Relaxed point defects in SbAsSe3 (Pnma)

Each is one defect in a periodic cell, named by the atoms that it adds and removes. Nearby atoms may have rearranged, and its site needn't be the most stable one. Unless it was free, the lattice is the bulk crystal's, which may come from another functional.

Sn in place of one Sb atom (As12Sb11Se36Sn, charge +1), loosely relaxed in r2SCAN+rVV10:
60
Lattice="9.6193 0 0 0 11.6165 0 0 0 13.8664" pbc="T T T"
Se 8.161 2.806 0.434
Se 8.016 6.768 0.408
Se 8.148 10.72 0.425
As 3.406 2.9 0.727
As 3.398 10.642 0.716
As 3.312 6.776 0.847
Sn 0.379 0.969 1.313
Se 4.812 1.003 1.666
Se 4.749 4.835 1.73
Se 4.754 8.778 1.714
Sb 0.222 4.85 1.925
Sb 0.204 8.713 1.91
Se 1.696 2.77 2.813
Se 1.709 10.79 2.801
Se 1.916 6.796 2.948
Se 6.754 6.783 4.021
Se 6.768 10.664 4.049
Se 6.76 2.909 4.058
Sb 5.119 8.705 5.047
Sb 5.087 0.964 5.083
Sb 5.111 4.837 5.069
Se 0.006 1.007 5.296
Se 0.037 4.877 5.303
Se 0.04 8.761 5.3
As 8.209 2.874 6.206
As 8.224 6.76 6.197
As 8.21 10.634 6.196
Se 3.209 2.898 6.56
Se 3.199 6.775 6.568
Se 3.197 10.642 6.559
Se 6.399 0.97 7.343
Se 6.404 4.861 7.347
Se 6.403 8.701 7.331
As 1.414 0.982 7.694
As 1.426 4.879 7.722
As 1.416 8.719 7.733
Se 9.614 2.87 8.639
Se 9.589 6.734 8.623
Se 9.605 10.602 8.644
Sb 4.539 2.922 8.819
Sb 4.545 6.779 8.808
Sb 4.533 10.637 8.813
Se 2.924 0.955 9.833
Se 2.893 4.831 9.877
Se 2.889 8.698 9.881
Se 7.672 0.971 10.963
Se 7.613 4.853 11.012
Se 7.651 8.687 11.001
Sb 9.349 2.938 11.82
Sb 9.369 10.632 11.844
Sb 9.375 6.769 12.031
Se 4.792 6.733 12.232
Se 4.826 10.591 12.239
Se 4.813 2.886 12.27
Se 1.808 0.981 13.064
As 6.2 8.693 13.127
As 6.234 0.985 13.173
As 6.19 4.91 13.166
Se 1.573 4.874 13.513
Se 1.565 8.699 13.498

Sn in place of one Sb atom (As12Sb11Se36Sn, charge +1), relaxed in HSE06:
60
Lattice="9.6193 0 0 0 11.6165 0 0 0 13.8664" pbc="T T T"
Se 8.179 2.803 0.417
Se 8.031 6.764 0.409
Se 8.166 10.724 0.416
As 3.397 2.9 0.711
As 3.384 10.635 0.704
As 3.301 6.772 0.847
Sn 0.399 0.97 1.251
Se 4.766 1.001 1.638
Se 4.704 4.836 1.712
Se 4.708 8.779 1.701
Sb 0.252 4.841 1.901
Sb 0.233 8.726 1.883
Se 1.68 2.754 2.773
Se 1.689 10.807 2.763
Se 1.9 6.796 2.909
Se 6.747 2.913 4.105
Se 6.749 6.782 4.063
Se 6.751 10.658 4.095
Sb 5.111 0.966 5.111
Sb 5.132 4.844 5.095
Sb 5.14 8.703 5.08
Se 9.588 1.004 5.323
Se 9.614 4.875 5.316
Se 9.617 8.76 5.314
As 8.201 2.868 6.221
As 8.218 6.754 6.205
As 8.202 10.627 6.208
Se 3.211 2.889 6.557
Se 3.198 6.767 6.563
Se 3.202 10.641 6.554
Se 6.393 0.976 7.341
Se 6.398 4.865 7.34
Se 6.398 8.705 7.332
As 1.421 0.987 7.698
As 1.43 4.879 7.71
As 1.425 8.728 7.723
Se 0.034 2.868 8.63
Se 0.012 6.738 8.601
Se 0.027 10.603 8.634
Sb 4.51 2.915 8.784
Sb 4.521 6.777 8.773
Sb 4.505 10.639 8.78
Se 2.919 0.957 9.8
Se 2.905 4.833 9.828
Se 2.901 8.698 9.834
Se 7.683 0.966 11.01
Se 7.635 4.837 11.069
Se 7.666 8.712 11.054
Sb 9.338 2.917 11.864
Sb 9.354 10.649 11.894
Sb 9.357 6.773 12.061
Se 4.839 6.738 12.244
Se 4.85 2.882 12.296
Se 4.857 10.594 12.265
Se 1.834 0.982 13.024
As 6.208 8.688 13.135
As 6.238 0.985 13.189
As 6.208 4.915 13.178
Se 1.553 4.883 13.515
Se 1.55 8.698 13.499

Sn in place of one Sb atom (As12Sb11Se36Sn, atomic moments summing to 0.7 μB), relaxed in HSE06:
60
Lattice="9.6193 0 0 0 11.6165 0 0 0 13.8664" pbc="T T T"
Se 8.055 2.882 0.437
Se 8.004 6.764 0.382
Se 8.038 10.639 0.421
As 3.349 2.879 0.74
As 3.395 6.767 0.762
As 3.344 10.644 0.763
Sn 0.259 0.976 1.686
Se 4.743 1.003 1.658
Se 4.761 4.87 1.66
Se 4.774 8.766 1.654
Sb 0.31 4.856 1.882
Sb 0.303 8.696 1.896
Se 1.865 2.908 2.848
Se 1.944 6.791 2.883
Se 1.871 10.659 2.861
Se 6.737 2.913 4.065
Se 6.748 6.785 4.054
Se 6.746 10.658 4.061
Sb 5.125 0.966 5.078
Sb 5.124 4.838 5.064
Sb 5.137 8.708 5.058
Se 9.588 1.012 5.264
Se 9.599 4.88 5.291
Se 9.605 8.758 5.295
As 8.207 2.87 6.196
As 8.201 6.746 6.194
As 8.206 10.624 6.194
Se 3.232 2.893 6.538
Se 3.221 6.77 6.545
Se 3.222 10.633 6.545
Se 6.404 0.975 7.317
Se 6.399 4.857 7.311
Se 6.403 8.717 7.31
As 1.424 0.991 7.665
As 1.426 4.87 7.671
As 1.427 8.74 7.677
Se 0.031 2.858 8.58
Se 0.028 6.728 8.579
Se 0.03 10.609 8.583
Sb 4.504 2.907 8.784
Sb 4.509 6.777 8.78
Sb 4.502 10.645 8.786
Se 2.888 0.957 9.783
Se 2.893 4.827 9.798
Se 2.893 8.703 9.806
Se 7.709 0.961 11.037
Se 7.673 4.829 11.032
Se 7.686 8.712 11.014
Sb 9.347 2.9 12.034
Sb 9.293 6.781 12.013
Sb 9.347 10.654 12.036
Se 4.83 2.86 12.225
Se 4.82 6.732 12.231
Se 4.83 10.625 12.215
As 6.206 0.983 13.121
As 6.215 4.878 13.135
As 6.219 8.747 13.122
Se 1.65 0.985 13.332
Se 1.576 4.866 13.493
Se 1.562 8.716 13.504

Sn in place of one Sb atom (As12Sb11Se36Sn, charge -1), relaxed in HSE06:
60
Lattice="9.6193 0 0 0 11.6165 0 0 0 13.8664" pbc="T T T"
Se 7.972 2.938 0.366
Se 8.006 6.765 0.356
Se 7.978 10.599 0.37
As 3.446 6.766 0.719
As 3.325 2.868 0.778
As 3.334 10.651 0.782
Se 4.821 4.887 1.609
Se 4.818 8.751 1.613
Se 4.761 1.004 1.653
Sb 0.359 4.84 1.885
Sb 0.357 8.717 1.899
Sn 0.128 0.971 1.973
Se 1.979 2.984 2.9
Se 1.961 6.785 2.87
Se 1.98 10.59 2.905
Se 6.747 2.91 4.065
Se 6.743 6.787 4.059
Se 6.745 10.663 4.066
Sb 5.118 0.968 5.059
Sb 5.114 4.835 5.052
Sb 5.113 8.716 5.051
Se 9.611 1.016 5.312
Se 9.592 4.878 5.28
Se 9.591 8.762 5.282
As 8.208 2.879 6.208
As 8.195 6.747 6.191
As 8.21 10.62 6.21
Se 3.229 2.897 6.548
Se 3.229 6.766 6.555
Se 3.232 10.639 6.551
Se 6.396 0.979 7.308
Se 6.398 4.857 7.296
Se 6.401 8.719 7.294
As 1.415 0.996 7.655
As 1.418 4.866 7.658
As 1.421 8.742 7.659
Se 0.032 2.861 8.582
Se 0.032 6.734 8.572
Se 0.032 10.605 8.581
Sb 4.506 2.903 8.802
Sb 4.504 6.779 8.806
Sb 4.505 10.655 8.806
Se 2.892 0.962 9.799
Se 2.877 4.83 9.791
Se 2.874 8.706 9.792
Se 7.723 0.956 11.011
Se 7.71 4.825 10.978
Se 7.707 8.701 10.975
Sb 9.282 6.777 11.991
Sb 9.357 2.886 12.07
Sb 9.355 10.667 12.07
Se 4.823 2.861 12.175
Se 4.804 6.744 12.198
Se 4.817 10.623 12.178
As 6.203 0.984 13.074
As 6.231 4.843 13.086
As 6.229 8.751 13.085
Se 1.547 0.982 13.497
Se 1.587 4.849 13.486
Se 1.58 8.727 13.5
